Relaxed structures from a DFT study of interstitial Ni inside the layer in free-standing monolayer InSe

They can include metastable forms and reference structures, such as a clean host or a free molecule. Learned potentials proposed many of the starting structures, and made any amorphous part.

A slab (In72NiSe72, charge +2), relaxed in HSE06:
145
Lattice="24.2335 0 0 -12.1167 20.9868 0 0 0 21" pbc="T T F"
Se 4.061 2.342 7.825
Se 8.085 2.331 7.845
Se 12.111 2.332 7.846
Se 16.134 2.344 7.829
Se -2.02 5.842 7.827
Se 2.025 5.849 7.827
Se 6.063 5.834 7.839
Se 10.099 5.829 7.844
Se 14.133 5.835 7.845
Se 18.168 5.85 7.831
Se -4.039 9.331 7.841
Se -0.001 9.331 7.838
Se 4.037 9.329 7.834
Se 8.077 9.323 7.841
Se 12.121 9.322 7.845
Se 16.158 9.33 7.842
Se -6.056 12.825 7.847
Se -2.021 12.827 7.84
Se 2.017 12.826 7.839
Se 6.046 12.812 7.829
Se 10.1 12.803 7.829
Se 14.15 12.812 7.839
Se -8.067 16.318 7.84
Se -4.037 16.322 7.848
Se -0.002 16.323 7.845
Se 4.029 16.318 7.831
Se -6.038 19.816 7.837
Se -2.019 19.818 7.845
Se 2 19.817 7.835
Se 0.021 2.37 7.87
Se 20.174 2.373 7.873
Se 8.055 16.286 7.875
Se 12.144 16.285 7.878
Se -10.05 19.816 7.877
Se 6.012 19.818 7.876
Se 10.099 19.819 8.115
In 4.124 0.038 9.104
In 8.096 0.006 9.106
In 12.1 0.006 9.105
In 16.07 0.038 9.103
In 0.137 0.078 9.054
In 20.06 0.078 9.052
In 6.086 3.513 9.099
In 10.098 3.505 9.106
In 14.11 3.514 9.104
In -2.018 3.553 9.098
In 2.095 3.552 9.094
In 18.099 3.553 9.1
In -4.046 7.011 9.095
In 0.007 7.012 9.093
In 4.054 7.007 9.093
In 8.084 6.992 9.101
In 12.112 6.993 9.106
In 16.142 7.008 9.103
In -6.058 10.493 9.102
In -2.019 10.5 9.096
In 2.02 10.494 9.094
In 6.056 10.476 9.095
In 10.098 10.463 9.101
In 14.14 10.475 9.105
In 8.068 13.899 9.1
In 12.127 13.901 9.107
In -8.067 13.977 9.105
In -4.034 13.989 9.104
In -0.005 13.989 9.098
In 4.029 13.978 9.095
In 10.099 17.33 9.058
In -10.049 17.461 9.112
In -6.041 17.488 9.105
In -2.019 17.489 9.106
In 2.004 17.487 9.1
In 6.012 17.461 9.104
Ni 10.099 19.821 10.494
In 4.123 0.038 11.9
In 8.095 0.006 11.909
In 12.1 0.006 11.909
In 16.072 0.038 11.899
In 0.138 0.079 11.933
In 20.059 0.079 11.932
In 6.085 3.514 11.904
In 10.097 3.505 11.908
In 14.11 3.513 11.909
In -2.018 3.552 11.881
In 2.094 3.552 11.89
In 18.101 3.552 11.896
In -4.044 7.01 11.897
In 0.007 7.011 11.895
In 4.053 7.008 11.897
In 8.084 6.993 11.903
In 12.111 6.993 11.908
In 16.142 7.008 11.906
In -6.057 10.493 11.903
In -2.019 10.499 11.896
In 2.019 10.493 11.895
In 6.055 10.475 11.898
In 10.097 10.463 11.906
In 14.14 10.475 11.908
In 8.068 13.899 11.896
In 12.126 13.9 11.903
In -8.067 13.977 11.907
In -4.033 13.988 11.904
In -0.005 13.988 11.899
In 4.029 13.977 11.897
In 10.099 17.331 11.937
In -10.049 17.461 11.895
In -6.041 17.488 11.908
In -2.019 17.489 11.907
In 2.004 17.487 11.902
In 6.013 17.461 11.887
Se 10.098 19.822 12.872
Se 0.02 2.372 13.115
Se 20.178 2.371 13.115
Se 8.054 16.287 13.119
Se 12.141 16.288 13.125
Se -10.054 19.819 13.121
Se 6.017 19.817 13.117
Se 4.056 2.345 13.171
Se 8.082 2.333 13.165
Se 12.112 2.332 13.167
Se 16.139 2.343 13.175
Se -2.018 5.838 13.159
Se 2.024 5.847 13.161
Se 6.06 5.836 13.16
Se 10.096 5.831 13.167
Se 14.134 5.835 13.166
Se 18.173 5.847 13.166
Se -4.035 9.328 13.155
Se 0 9.329 13.153
Se 4.036 9.329 13.157
Se 8.074 9.324 13.162
Se 12.119 9.324 13.166
Se 16.16 9.329 13.166
Se -6.055 12.824 13.162
Se -2.018 12.824 13.16
Se 2.018 12.824 13.154
Se 6.045 12.812 13.164
Se 10.096 12.804 13.175
Se 14.149 12.812 13.173
Se -8.069 16.318 13.17
Se -4.037 16.32 13.163
Se 0.001 16.32 13.159
Se 4.033 16.317 13.163
Se -6.041 19.817 13.172
Se -2.019 19.817 13.168
Se 2.003 19.815 13.171

A slab (In72NiSe72, charge +1, net moment 1 μB), relaxed in HSE06:
145
Lattice="24.2335 0 0 -12.1167 20.9868 0 0 0 21" pbc="T T F"
Se 4.047 2.335 7.843
Se 8.082 2.332 7.838
Se 12.116 2.332 7.839
Se 16.15 2.335 7.845
Se 0.011 2.357 7.842
Se 20.185 2.355 7.84
Se -2.019 5.828 7.846
Se 2.024 5.839 7.836
Se 6.061 5.832 7.838
Se 10.099 5.83 7.838
Se 14.136 5.832 7.839
Se 18.171 5.839 7.838
Se -4.038 9.328 7.839
Se 0 9.329 7.838
Se 4.038 9.329 7.837
Se 8.078 9.327 7.838
Se 12.118 9.327 7.839
Se 16.157 9.329 7.838
Se -6.057 12.826 7.839
Se -2.019 12.826 7.838
Se 2.019 12.827 7.84
Se 6.053 12.818 7.838
Se 10.098 12.82 7.845
Se 14.143 12.818 7.838
Se -8.077 16.324 7.848
Se -4.038 16.322 7.839
Se 0.001 16.322 7.84
Se 4.04 16.324 7.85
Se 8.062 16.303 7.843
Se 12.134 16.304 7.844
Se -10.068 19.817 7.84
Se -6.046 19.819 7.838
Se -2.018 19.819 7.839
Se 2.009 19.819 7.839
Se 6.03 19.816 7.842
Se 10.098 19.823 8.004
In 4.081 0.011 9.099
In 8.089 0.004 9.096
In 12.107 0.004 9.097
In 16.116 0.011 9.101
In 0.116 0.064 9.081
In 20.081 0.064 9.082
In -2.02 3.512 9.102
In 2.051 3.527 9.098
In 6.074 3.507 9.096
In 10.098 3.502 9.095
In 14.123 3.506 9.097
In 18.147 3.525 9.099
In -4.043 7.004 9.096
In 0.005 7.005 9.095
In 4.048 7.003 9.095
In 8.082 6.995 9.094
In 12.115 6.995 9.095
In 16.148 7.003 9.096
In -6.057 10.494 9.095
In -2.019 10.496 9.094
In 2.019 10.494 9.094
In 6.058 10.483 9.096
In 10.098 10.478 9.097
In 14.139 10.484 9.096
In -8.072 13.983 9.098
In -4.036 13.99 9.095
In -0.002 13.99 9.095
In 4.034 13.983 9.098
In 8.068 13.952 9.1
In 12.127 13.953 9.1
In 10.097 17.362 9.083
In -10.083 17.483 9.104
In -6.047 17.489 9.098
In -2.019 17.488 9.096
In 2.009 17.489 9.099
In 6.046 17.481 9.106
Ni 10.107 19.831 10.503
In 4.082 0.012 11.9
In 8.09 0.005 11.897
In 12.107 0.005 11.898
In 16.114 0.012 11.901
In 0.117 0.065 11.925
In 20.079 0.064 11.923
In -2.018 3.513 11.896
In 2.051 3.528 11.899
In 6.075 3.507 11.896
In 10.098 3.502 11.895
In 14.122 3.507 11.897
In 18.146 3.526 11.9
In -4.043 7.004 11.895
In 0.006 7.005 11.895
In 4.049 7.003 11.895
In 8.082 6.994 11.894
In 12.115 6.995 11.895
In 16.148 7.002 11.896
In -6.057 10.494 11.895
In -2.019 10.496 11.893
In 2.02 10.494 11.894
In 6.058 10.483 11.896
In 10.098 10.477 11.897
In 14.138 10.483 11.896
In -8.072 13.983 11.897
In -4.036 13.99 11.894
In -0.002 13.99 11.895
In 4.034 13.983 11.898
In 8.068 13.951 11.901
In 12.127 13.952 11.901
In 10.098 17.362 11.924
In -10.083 17.482 11.898
In -6.047 17.489 11.897
In -2.019 17.489 11.896
In 2.009 17.489 11.899
In 6.044 17.483 11.9
Se 10.098 19.824 13.002
Se -2.018 5.833 13.147
Se 0 9.33 13.15
Se -2.019 12.825 13.15
Se -8.074 16.322 13.149
Se 4.049 2.338 13.153
Se 8.083 2.334 13.153
Se 12.113 2.334 13.154
Se 16.148 2.338 13.154
Se 0.013 2.36 13.159
Se 20.186 2.359 13.159
Se 2.025 5.843 13.156
Se 6.062 5.833 13.152
Se 10.098 5.831 13.151
Se 14.135 5.833 13.153
Se 18.172 5.842 13.157
Se -4.037 9.33 13.15
Se 4.038 9.329 13.152
Se 8.077 9.324 13.152
Se 12.119 9.324 13.153
Se 16.158 9.329 13.153
Se -6.055 12.825 13.151
Se 2.017 12.824 13.152
Se 6.05 12.815 13.158
Se 10.098 12.816 13.154
Se 14.145 12.815 13.157
Se -4.036 16.321 13.152
Se -0.002 16.32 13.153
Se 4.036 16.321 13.152
Se 8.06 16.301 13.161
Se 12.135 16.302 13.161
Se -10.064 19.817 13.162
Se -6.043 19.819 13.158
Se -2.019 19.819 13.154
Se 2.005 19.819 13.16
Se 6.027 19.818 13.164

A slab (In72NiSe72), relaxed in HSE06:
145
Lattice="24.2335 0 0 -12.1167 20.9868 0 0 0 21" pbc="T T F"
Se 8.078 2.333 7.846
Se 12.118 2.333 7.847
Se -0.006 2.355 7.804
Se 20.201 2.355 7.805
Se 2.022 5.836 7.844
Se 6.059 5.829 7.846
Se 10.098 5.83 7.849
Se 14.136 5.829 7.847
Se 18.173 5.836 7.845
Se -4.038 9.329 7.846
Se 0 9.33 7.846
Se 4.039 9.328 7.848
Se 8.079 9.328 7.847
Se 12.116 9.328 7.847
Se 16.156 9.328 7.849
Se -6.056 12.825 7.846
Se -2.019 12.825 7.848
Se 2.018 12.825 7.845
Se 6.055 12.82 7.845
Se 14.14 12.82 7.845
Se -4.037 16.322 7.846
Se -0.001 16.322 7.845
Se 8.056 16.316 7.804
Se 12.139 16.318 7.805
Se -10.081 19.805 7.803
Se -6.051 19.82 7.844
Se -2.019 19.82 7.848
Se 2.013 19.82 7.844
Se 6.042 19.805 7.805
Se 4.032 2.327 7.863
Se 16.164 2.328 7.864
Se -2.019 5.828 7.861
Se 10.098 12.835 7.864
Se -8.079 16.324 7.861
Se 4.041 16.324 7.86
Se 10.098 19.821 8.109
In 8.08 0.001 9.101
In 12.115 0.001 9.101
In 0.14 0.082 9.125
In 20.057 0.08 9.124
In 2.004 3.504 9.098
In 6.059 3.498 9.101
In 10.098 3.497 9.101
In 14.137 3.498 9.102
In 18.191 3.503 9.1
In 22.215 3.486 9.1
In -4.043 7 9.102
In 0.005 7 9.102
In 4.041 6.997 9.101
In 8.078 6.996 9.101
In 12.118 6.996 9.102
In 16.154 6.997 9.102
In -6.057 10.494 9.101
In -2.019 10.494 9.101
In 2.019 10.494 9.101
In 6.059 10.492 9.102
In 10.098 10.494 9.103
In 14.136 10.492 9.102
In -8.076 13.986 9.102
In -4.039 13.991 9.101
In 0 13.991 9.101
In 4.038 13.985 9.101
In 8.065 14.002 9.1
In 12.13 14.002 9.099
In 10.098 17.329 9.125
In -6.052 17.491 9.102
In -2.019 17.488 9.101
In 2.014 17.491 9.101
In 6.07 17.495 9.098
In 14.126 17.496 9.098
In -8.081 20.97 9.098
In 4.042 20.97 9.098
Ni 10.108 19.821 10.497
In 8.08 0.001 11.9
In 12.116 0.001 11.9
In 0.142 0.081 11.875
In 20.056 0.079 11.874
In 2.004 3.504 11.901
In 6.059 3.498 11.899
In 10.098 3.497 11.9
In 14.137 3.498 11.9
In 18.192 3.503 11.903
In 22.215 3.485 11.902
In -4.042 6.999 11.9
In 0.005 7 11.9
In 4.041 6.996 11.899
In 8.078 6.996 11.901
In 12.118 6.996 11.901
In 16.154 6.996 11.9
In -6.057 10.494 11.901
In -2.019 10.494 11.9
In 2.019 10.494 11.9
In 6.059 10.492 11.901
In 10.098 10.494 11.901
In 14.136 10.492 11.901
In -8.076 13.986 11.9
In -4.038 13.991 11.9
In 0 13.991 11.9
In 4.038 13.986 11.899
In 8.065 14.002 11.903
In 12.13 14.003 11.902
In 10.098 17.328 11.875
In -6.052 17.491 11.899
In -2.019 17.488 11.901
In 2.014 17.491 11.899
In 6.07 17.496 11.9
In 14.125 17.496 11.901
In -8.081 20.97 11.901
In 4.042 20.97 11.901
Se 10.098 19.821 12.887
Se 4.031 2.327 13.137
Se 16.164 2.327 13.138
Se -2.019 5.828 13.14
Se 10.098 12.835 13.138
Se -8.079 16.325 13.14
Se 4.041 16.324 13.139
Se 8.078 2.333 13.154
Se 12.118 2.332 13.155
Se -0.005 2.354 13.196
Se 20.202 2.353 13.196
Se 2.023 5.836 13.156
Se 6.059 5.829 13.154
Se 10.098 5.83 13.153
Se 14.137 5.829 13.155
Se 18.173 5.835 13.157
Se -4.038 9.329 13.156
Se 0 9.33 13.156
Se 4.039 9.328 13.153
Se 8.079 9.328 13.155
Se 12.117 9.328 13.155
Se 16.156 9.328 13.154
Se -6.056 12.825 13.156
Se -2.019 12.825 13.153
Se 2.018 12.825 13.156
Se 6.055 12.82 13.157
Se 14.14 12.82 13.157
Se -4.037 16.322 13.156
Se -0.001 16.322 13.155
Se 8.055 16.318 13.196
Se 12.14 16.318 13.196
Se -10.08 19.804 13.197
Se -6.052 19.821 13.156
Se -2.019 19.821 13.153
Se 2.013 19.82 13.156
Se 6.042 19.804 13.195

A slab (In72NiSe72, charge +2), relaxed in rev-vdW-DF2:
145
Lattice="24.2958 0 0 -12.1479 21.0408 0 0 0 21" pbc="T T F"
Se 8.105 2.339 7.802
Se 12.143 2.339 7.802
Se 16.178 2.349 7.791
Se 0.017 2.38 7.847
Se 4.069 2.35 7.784
Se 20.229 2.38 7.844
Se 6.077 5.85 7.802
Se 10.124 5.845 7.799
Se -2.026 5.862 7.792
Se 2.029 5.865 7.793
Se 14.17 5.85 7.802
Se 18.216 5.864 7.794
Se 8.096 9.347 7.801
Se 12.15 9.347 7.802
Se -4.049 9.355 7.805
Se -0.002 9.355 7.804
Se 4.046 9.354 7.801
Se 16.2 9.353 7.803
Se 6.059 12.845 7.793
Se 10.123 12.837 7.788
Se 14.186 12.845 7.794
Se -6.071 12.858 7.804
Se -2.025 12.858 7.8
Se 2.021 12.858 7.804
Se 8.071 16.331 7.845
Se 12.174 16.331 7.84
Se -8.085 16.358 7.792
Se -4.047 16.363 7.804
Se -0.003 16.363 7.805
Se 4.033 16.357 7.79
Se -10.079 19.867 7.846
Se -6.054 19.867 7.794
Se -2.024 19.869 7.802
Se 2.005 19.867 7.792
Se 6.028 19.866 7.846
Se 10.122 19.872 8.078
In 4.135 0.04 9.098
In 8.116 0.007 9.096
In 12.133 0.007 9.096
In 16.112 0.036 9.101
In 0.13 0.074 9.069
In 20.115 0.077 9.069
In 6.099 3.521 9.094
In 10.124 3.515 9.097
In 14.147 3.522 9.096
In -2.026 3.569 9.105
In 2.101 3.562 9.099
In 18.148 3.562 9.101
In -4.058 7.03 9.097
In 0.006 7.03 9.096
In 4.062 7.025 9.094
In 8.106 7.011 9.096
In 12.142 7.011 9.097
In 16.183 7.024 9.097
In -6.074 10.521 9.098
In -2.025 10.528 9.098
In 2.024 10.521 9.097
In 6.071 10.504 9.095
In 10.123 10.492 9.095
In 14.175 10.504 9.096
In 8.088 13.937 9.099
In 12.157 13.939 9.099
In -8.089 14.014 9.096
In -4.044 14.024 9.097
In -0.006 14.024 9.097
In 4.039 14.014 9.096
In 10.124 17.383 9.07
In -10.072 17.503 9.104
In -6.057 17.533 9.096
In -2.025 17.534 9.097
In 2.007 17.533 9.096
In 6.019 17.503 9.105
Ni 10.122 19.875 10.499
In 4.133 0.039 11.902
In 8.115 0.007 11.906
In 12.132 0.007 11.907
In 16.113 0.036 11.903
In 0.13 0.076 11.929
In 20.114 0.075 11.93
In 6.099 3.521 11.906
In 10.124 3.515 11.905
In 14.147 3.522 11.908
In -2.027 3.568 11.898
In 2.102 3.562 11.902
In 18.149 3.561 11.904
In -4.058 7.03 11.907
In 0.006 7.029 11.906
In 4.063 7.026 11.905
In 8.105 7.011 11.905
In 12.141 7.011 11.906
In 16.183 7.024 11.908
In -6.074 10.522 11.906
In -2.025 10.528 11.905
In 2.024 10.521 11.905
In 6.072 10.505 11.906
In 10.123 10.492 11.906
In 14.175 10.503 11.906
In 8.088 13.938 11.902
In 12.157 13.938 11.902
In -8.09 14.014 11.906
In -4.044 14.025 11.905
In -0.006 14.024 11.904
In 4.039 14.014 11.906
In 10.124 17.382 11.928
In -10.074 17.505 11.897
In -6.058 17.533 11.906
In -2.025 17.534 11.905
In 2.007 17.534 11.906
In 6.02 17.504 11.898
Se 10.123 19.871 12.92
Se 4.069 2.349 13.216
Se 8.104 2.339 13.199
Se 12.142 2.339 13.201
Se 16.178 2.349 13.213
Se 0.018 2.38 13.154
Se 20.229 2.378 13.159
Se 6.077 5.849 13.198
Se 10.123 5.845 13.203
Se -2.026 5.862 13.211
Se 2.03 5.864 13.207
Se 14.168 5.85 13.201
Se 18.217 5.864 13.211
Se 8.096 9.347 13.199
Se 12.15 9.348 13.2
Se -4.049 9.356 13.198
Se -0.001 9.354 13.197
Se 4.047 9.354 13.199
Se 16.199 9.354 13.2
Se 6.059 12.845 13.208
Se 10.123 12.837 13.213
Se 14.186 12.845 13.207
Se -6.072 12.859 13.198
Se -2.025 12.859 13.202
Se 2.021 12.858 13.197
Se 8.072 16.331 13.156
Se 12.174 16.33 13.159
Se -8.086 16.359 13.208
Se -4.048 16.363 13.198
Se -0.003 16.363 13.197
Se 4.034 16.357 13.211
Se -10.079 19.868 13.156
Se -6.055 19.867 13.207
Se -2.025 19.869 13.2
Se 2.005 19.867 13.21
Se 6.029 19.867 13.158

A slab (In72NiSe72, charge +1, net moment 1 μB), relaxed in rev-vdW-DF2:
145
Lattice="24.2958 0 0 -12.1479 21.0408 0 0 0 21" pbc="T T F"
Se 4.057 2.342 7.805
Se 8.101 2.337 7.804
Se 12.146 2.338 7.803
Se 16.191 2.343 7.803
Se 0.007 2.361 7.811
Se 20.24 2.362 7.809
Se -2.025 5.848 7.812
Se 6.075 5.847 7.802
Se 10.124 5.845 7.802
Se 14.173 5.848 7.806
Se 2.027 5.856 7.801
Se 18.22 5.858 7.805
Se 8.098 9.349 7.799
Se 12.151 9.349 7.805
Se -4.049 9.354 7.816
Se -0.002 9.354 7.811
Se 4.047 9.352 7.801
Se 16.2 9.353 7.812
Se 6.065 12.85 7.793
Se -6.072 12.858 7.817
Se -2.026 12.858 7.813
Se 2.021 12.858 7.806
Se 10.125 12.85 7.8
Se 14.183 12.85 7.806
Se 8.084 16.348 7.803
Se 12.166 16.348 7.809
Se -8.095 16.363 7.815
Se -4.049 16.363 7.814
Se -0.002 16.363 7.808
Se 4.047 16.364 7.801
Se -10.099 19.866 7.812
Se -6.062 19.868 7.804
Se -2.025 19.869 7.806
Se 2.013 19.869 7.796
Se 6.052 19.867 7.804
Se 10.123 19.873 8.029
In 4.09 0.012 9.1
In 8.108 0.004 9.099
In 12.14 0.004 9.095
In 16.158 0.011 9.092
In 0.115 0.067 9.094
In 20.131 0.067 9.092
In -2.024 3.526 9.104
In 2.056 3.536 9.098
In 6.088 3.515 9.096
In 10.124 3.511 9.096
In 14.16 3.514 9.096
In 18.192 3.535 9.098
In -4.053 7.022 9.104
In 0.005 7.022 9.101
In 4.058 7.02 9.095
In 8.102 7.013 9.093
In 12.145 7.012 9.097
In 16.19 7.019 9.102
In -6.074 10.52 9.108
In -2.024 10.524 9.106
In 2.026 10.521 9.098
In 6.073 10.511 9.091
In 10.123 10.506 9.093
In 14.174 10.511 9.102
In -8.094 14.02 9.106
In -4.046 14.026 9.108
In -0.002 14.026 9.101
In 4.045 14.02 9.092
In 8.088 13.987 9.089
In 12.157 13.987 9.097
In 10.123 17.401 9.091
In -10.107 17.524 9.107
In -6.064 17.534 9.105
In -2.024 17.534 9.102
In 2.016 17.534 9.094
In 6.057 17.524 9.095
Ni 10.134 19.872 10.504
In 4.09 0.012 11.907
In 8.108 0.003 11.907
In 12.138 0.004 11.903
In 16.157 0.012 11.9
In 0.112 0.064 11.915
In 20.134 0.066 11.909
In -2.025 3.526 11.903
In 2.055 3.536 11.905
In 6.088 3.515 11.904
In 10.124 3.51 11.903
In 14.159 3.515 11.904
In 18.192 3.537 11.905
In -4.053 7.023 11.911
In 0.004 7.023 11.908
In 4.057 7.02 11.903
In 8.102 7.012 11.901
In 12.146 7.012 11.905
In 16.19 7.021 11.91
In -6.073 10.521 11.915
In -2.025 10.524 11.913
In 2.024 10.521 11.905
In 6.072 10.51 11.898
In 10.124 10.505 11.901
In 14.175 10.511 11.91
In -8.092 14.02 11.914
In -4.047 14.025 11.915
In -0.004 14.025 11.908
In 4.043 14.019 11.899
In 8.089 13.986 11.896
In 12.159 13.987 11.904
In 10.125 17.404 11.91
In -10.106 17.524 11.905
In -6.064 17.533 11.912
In -2.025 17.533 11.909
In 2.015 17.533 11.901
In 6.057 17.525 11.894
Se 10.121 19.871 12.985
Se 4.057 2.343 13.197
Se 8.102 2.339 13.197
Se 12.146 2.338 13.195
Se 16.19 2.341 13.194
Se 0.008 2.362 13.194
Se 20.238 2.361 13.194
Se -2.024 5.847 13.199
Se 6.076 5.848 13.194
Se 10.123 5.845 13.195
Se 14.17 5.846 13.198
Se 2.029 5.856 13.202
Se 18.218 5.855 13.205
Se 8.097 9.35 13.191
Se 12.147 9.349 13.197
Se -4.048 9.353 13.206
Se 0.001 9.353 13.201
Se 4.049 9.353 13.195
Se 16.198 9.352 13.205
Se 6.066 12.85 13.194
Se 10.122 12.85 13.192
Se 14.179 12.85 13.206
Se -6.072 12.859 13.207
Se -2.023 12.859 13.206
Se 2.025 12.859 13.196
Se 8.081 16.346 13.186
Se 12.163 16.346 13.195
Se -8.097 16.365 13.202
Se -4.047 16.365 13.204
Se 0.001 16.364 13.198
Se 4.048 16.364 13.189
Se -10.098 19.868 13.196
Se -6.062 19.871 13.205
Se -2.024 19.871 13.199
Se 2.014 19.869 13.197
Se 6.049 19.866 13.188

A slab (In72NiSe72), relaxed in rev-vdW-DF2:
145
Lattice="24.2958 0 0 -12.1479 21.0408 0 0 0 21" pbc="T T F"
Se 10.122 19.872 7.393
Se 4.062 2.345 7.622
Se 8.101 2.338 7.648
Se 12.145 2.338 7.647
Se 16.184 2.346 7.62
Se -2.025 5.843 7.623
Se 2.026 5.846 7.64
Se 6.075 5.847 7.648
Se 10.123 5.845 7.647
Se 14.171 5.847 7.646
Se 18.221 5.847 7.639
Se 0 9.35 7.642
Se 8.097 9.35 7.647
Se 12.149 9.35 7.647
Se -4.049 9.35 7.641
Se 4.05 9.351 7.644
Se 16.196 9.351 7.643
Se 10.124 12.843 7.62
Se -6.075 12.859 7.641
Se -2.024 12.858 7.64
Se 2.026 12.859 7.642
Se 6.073 12.857 7.639
Se 14.174 12.857 7.639
Se -8.101 16.367 7.624
Se -4.051 16.366 7.642
Se 0.001 16.366 7.642
Se 4.051 16.366 7.624
Se -6.072 19.872 7.64
Se -2.025 19.873 7.644
Se 2.023 19.872 7.638
Se 0.012 2.344 7.667
Se 20.234 2.344 7.667
Se 8.101 16.352 7.667
Se 12.147 16.351 7.666
Se -10.114 19.88 7.667
Se 6.062 19.88 7.667
In 10.124 17.586 8.844
In 8.142 21.015 8.844
In 12.101 21.016 8.845
In 4.07 0.023 8.935
In 8.099 -0.002 8.936
In 12.148 -0.002 8.935
In 16.175 0.024 8.935
In -2.025 3.521 8.944
In 2.056 3.514 8.936
In 6.077 3.508 8.934
In 10.123 3.508 8.938
In 14.17 3.509 8.933
In 18.19 3.514 8.935
In -4.044 7.01 8.927
In -0.006 7.009 8.928
In 4.048 7.015 8.936
In 8.099 7.013 8.938
In 12.147 7.013 8.937
In 16.198 7.015 8.935
In -6.074 10.521 8.93
In -2.024 10.521 8.93
In 2.025 10.521 8.931
In 6.072 10.521 8.935
In 10.123 10.518 8.933
In 14.175 10.521 8.935
In -8.1 14.034 8.927
In -4.049 14.027 8.93
In 0 14.027 8.93
In 4.051 14.034 8.927
In 8.108 13.996 8.934
In 12.139 13.996 8.935
In -10.112 17.528 8.944
In -6.081 17.532 8.928
In -2.025 17.534 8.931
In 2.031 17.532 8.927
In 6.062 17.527 8.945
Ni 10.121 19.872 10.009
In 4.021 0.012 11.735
In 16.225 0.013 11.734
In -2.025 3.506 11.738
In 2.022 3.476 11.735
In 6.068 3.503 11.742
In 10.123 3.506 11.744
In 14.179 3.503 11.741
In 18.225 3.476 11.734
In -4.043 7.004 11.735
In -0.006 7.004 11.736
In 4.041 7.007 11.743
In 8.098 7.014 11.744
In 12.149 7.014 11.743
In 16.205 7.007 11.742
In -6.074 10.52 11.736
In -2.025 10.519 11.736
In 2.026 10.52 11.737
In 6.076 10.531 11.743
In 10.123 10.528 11.741
In 14.171 10.53 11.742
In -8.104 14.037 11.735
In -4.05 14.028 11.736
In 0.002 14.028 11.737
In 4.055 14.037 11.735
In 8.124 14.045 11.734
In 12.124 14.045 11.734
In -10.125 17.535 11.738
In -6.085 17.534 11.736
In -2.024 17.535 11.737
In 2.036 17.534 11.735
In 6.075 17.535 11.738
In -4.059 21.037 11.743
In 0.01 21.037 11.743
In 10.125 17.852 11.815
In 8.373 20.883 11.814
In 11.872 20.88 11.815
Se -0.014 2.269 12.957
Se 4.048 2.337 13.042
Se 8.096 2.336 13.029
Se 12.151 2.336 13.029
Se 16.199 2.337 13.041
Se 20.261 2.271 12.958
Se -2.025 5.838 13.036
Se 2.014 5.823 13.02
Se 6.071 5.843 13.029
Se 10.124 5.845 13.033
Se 14.176 5.843 13.029
Se 18.233 5.824 13.019
Se -4.05 9.346 13.022
Se 0.001 9.346 13.022
Se 4.05 9.351 13.026
Se 8.099 9.355 13.029
Se 12.148 9.355 13.028
Se 16.197 9.351 13.026
Se -6.079 12.86 13.022
Se -2.024 12.858 13.025
Se 2.03 12.86 13.022
Se 6.087 12.879 13.02
Se 10.124 12.86 13.041
Se 14.16 12.878 13.02
Se -8.104 16.368 13.035
Se -4.054 16.369 13.022
Se 0.005 16.369 13.022
Se 4.055 16.368 13.035
Se 8.151 16.411 12.957
Se 12.097 16.41 12.959
Se -10.189 19.893 12.959
Se -6.098 19.873 13.021
Se -2.024 19.872 13.026
Se 2.049 19.873 13.02
Se 6.139 19.894 12.958
Se 10.121 19.872 13.607
